Relaxed structures: Pnnm CuSe2(010) on I4/mmm TiGa3(001)

3 cells of CuSe2(010) on 4 of TiGa3(001), with [001] along [100]; the film is strained by +0.4% and −0.1% in the plane and +0.2% along its normal. The learned potential PET-MAD placed the film on the substrate, for up to three pairs of terminations. DFT then relaxed up to 6 Å on each side of the interface, with the rest of the substrate held and the rest of the film rigid, and the same atoms of each slab alone.

The interface (12 Cu, 36 Ga, 24 Se and 12 Ti atoms), relaxed in r2SCAN+rVV10:
84
Lattice="3.7507 0 0 0 15.003 0 0 0 38.4" pbc="T T F"
Ga 1.875 0.003 7.213
Ga 0.002 1.879 7.218
Ga 1.875 3.753 7.213
Ga 0.002 5.629 7.218
Ga 1.875 7.504 7.213
Ga 0.002 9.38 7.218
Ga 1.875 11.255 7.213
Ga 0.002 13.131 7.218
Ga 1.88 1.872 9.345
Ga 1.88 5.623 9.345
Ga 1.88 9.373 9.345
Ga 1.88 13.124 9.345
Ti 0.001 3.745 9.458
Ti 0.001 7.496 9.458
Ti 0.001 11.247 9.458
Ti 0.001 14.998 9.458
Ga 1.876 0.001 11.557
Ga 0.003 1.877 11.556
Ga 1.876 3.752 11.557
Ga 0.003 5.627 11.556
Ga 1.876 7.503 11.557
Ga 0.003 9.378 11.556
Ga 1.876 11.254 11.557
Ga 0.003 13.129 11.556
Ga 0.001 0.023 13.643
Ga 0.001 11.225 13.645
Ga 3.75 3.78 13.708
Ga 0 7.471 13.723
Ti 1.877 13.127 13.723
Ti 1.875 1.924 13.774
Ti 1.875 5.624 13.82
Ti 1.876 9.324 13.771
Ga 1.877 -0.001 15.788
Ga 1.878 11.232 15.786
Ga 0.002 13.12 15.799
Ga 3.748 1.882 15.887
Ga 0.002 9.365 15.896
Ga 1.874 3.781 15.958
Ga 3.749 5.631 16.024
Ga 1.876 7.486 15.983
Ga 1.865 1.852 17.889
Ga 1.877 13.129 17.883
Ga 1.877 9.453 18.003
Ti 0.002 11.263 17.977
Ti 3.746 14.982 17.987
Ga 1.869 5.627 18.116
Ti 3.749 7.59 18.343
Ti 3.74 3.705 18.423
Se 0.014 13.115 19.702
Se 3.726 1.514 19.929
Se 0.013 9.81 19.952
Se 1.892 7.352 20.24
Se 1.828 4.035 20.517
Cu 3.734 5.712 20.66
Cu 1.77 1.751 21.66
Cu 0.001 13.041 22.021
Se 1.88 14.405 22.27
Se 0.045 6.176 23.23
Se 3.535 1.747 23.445
Se 0.107 11.402 23.654
Se 0.067 8.353 24.307
Cu 1.96 9.938 24.302
Cu 1.918 5.033 24.367
Cu 2.169 14.817 24.586
Se 0.026 3.509 24.939
Se 0.287 13.285 25.157
Se 1.962 0.866 26.723
Se 1.962 5.867 26.723
Se 1.962 10.868 26.723
Cu 0.084 2.41 27.449
Cu 0.084 7.411 27.449
Cu 0.084 12.412 27.449
Se 1.958 3.961 28.082
Se 1.958 8.962 28.082
Se 1.958 13.963 28.082
Se 0.084 1.537 29.994
Se 0.084 6.538 29.994
Se 0.084 11.539 29.994
Cu 1.96 4.876 30.361
Cu 1.96 9.877 30.361
Cu 1.96 14.878 30.361
Se 0.083 3.517 31.271
Se 0.083 8.518 31.271
Se 0.083 13.519 31.271

The strained slab of Pnnm CuSe2(010) alone (12 Cu and 24 Se atoms), relaxed in r2SCAN+rVV10:
36
Lattice="3.7507 0 0 0 15.003 0 0 0 24" pbc="T T F"
Se 1.958 1.023 6.545
Se 1.958 6.024 6.545
Se 1.958 11.024 6.546
Cu 0.083 2.366 7.44
Cu 0.082 7.367 7.441
Cu 0.083 12.368 7.44
Se 1.958 3.979 7.736
Se 1.958 8.98 7.738
Se 1.958 13.982 7.737
Se 0.083 1.446 9.75
Se 0.083 6.446 9.751
Se 0.083 11.448 9.751
Cu 1.958 4.907 10.421
Cu 1.958 9.908 10.421
Cu 1.958 14.909 10.421
Se 0.083 3.381 11.073
Se 0.083 8.382 11.073
Se 0.083 13.383 11.073
Se 1.961 0.871 12.861
Se 1.961 5.872 12.861
Se 1.961 10.873 12.861
Cu 0.083 2.414 13.587
Cu 0.083 7.415 13.587
Cu 0.083 12.416 13.587
Se 1.957 3.966 14.22
Se 1.957 8.967 14.22
Se 1.957 13.968 14.22
Se 0.083 1.542 16.133
Se 0.083 6.543 16.133
Se 0.083 11.544 16.133
Cu 1.959 4.88 16.499
Cu 1.959 9.881 16.499
Cu 1.959 14.882 16.499
Se 0.082 3.522 17.409
Se 0.082 8.523 17.409
Se 0.082 13.524 17.409

The interface (12 Cu, 36 Ga, 24 Se and 12 Ti atoms), relaxed in r2SCAN+rVV10:
84
Lattice="3.7507 0 0 0 15.003 0 0 0 38.4" pbc="T T F"
Ga 0.005 3.735 7.017
Ga 0.005 7.486 7.017
Ga 0.005 11.237 7.017
Ga 0.005 14.988 7.017
Ti 1.88 1.864 7.333
Ti 1.88 5.615 7.333
Ti 1.88 9.365 7.333
Ti 1.88 13.116 7.333
Ga 0.003 1.872 9.426
Ga 1.882 3.747 9.425
Ga 0.003 5.623 9.426
Ga 1.882 7.498 9.425
Ga 0.003 9.374 9.426
Ga 1.882 11.248 9.425
Ga 0.003 13.124 9.426
Ga 1.882 14.999 9.425
Ga 1.878 1.871 11.558
Ga 1.878 5.622 11.558
Ga 1.878 9.373 11.558
Ga 1.878 13.124 11.558
Ti 0.001 3.747 11.674
Ti 0.001 7.498 11.674
Ti 0.001 11.248 11.674
Ti 0.001 14.999 11.674
Ga 0.002 1.872 13.802
Ga 1.877 3.755 13.814
Ga 0.001 5.629 13.818
Ga 1.877 7.498 13.809
Ga 0.002 9.384 13.807
Ga 1.877 11.254 13.811
Ga 0.002 13.123 13.792
Ga 1.877 14.998 13.805
Ga 0.001 3.713 15.846
Ga 0.001 7.547 15.844
Ga 0.001 11.302 15.845
Ga 0.001 14.973 15.816
Ti 1.876 1.837 16.014
Ti 1.876 9.427 16.013
Ti 1.876 5.626 16.062
Ti 1.876 13.145 16.093
Ga 0.001 1.702 17.967
Ga 1.876 3.668 17.991
Ga 0.001 5.59 18.005
Ga 1.876 7.583 17.964
Ga 0.001 9.566 18.024
Ga 0.001 13.192 17.967
Ga 1.876 11.313 18.258
Ga 1.876 14.994 18.375
Se 0.001 3.568 19.772
Se 0 7.632 19.752
Se 1.877 12.046 20.663
Se 1.876 0.21 20.802
Cu 0.001 13.665 21.16
Cu 0.002 8.766 21.846
Cu 0.004 4.423 22.059
Se 1.879 5.801 22.143
Se 1.877 10.138 22.103
Se 0.003 12.846 23.62
Se 0.004 2.756 23.735
Se 0.004 7.812 23.983
Cu 1.878 11.308 24.449
Cu 1.879 1.341 24.574
Cu 1.879 6.19 24.574
Se 0.004 14.768 24.961
Se 0.004 4.615 25.24
Se 0.003 9.788 25.251
Se 1.88 2.2 26.911
Se 1.88 7.201 26.911
Se 1.88 12.202 26.911
Cu 0.003 3.744 27.637
Cu 0.003 8.745 27.637
Cu 0.003 13.745 27.637
Se 1.876 0.294 28.269
Se 1.876 5.295 28.269
Se 1.876 10.296 28.269
Se 0.002 2.871 30.182
Se 0.002 7.872 30.182
Se 0.002 12.873 30.182
Cu 1.879 1.208 30.549
Cu 1.879 6.21 30.549
Cu 1.879 11.21 30.549
Se 0.002 4.851 31.458
Se 0.002 9.852 31.458
Se 0.002 14.853 31.458
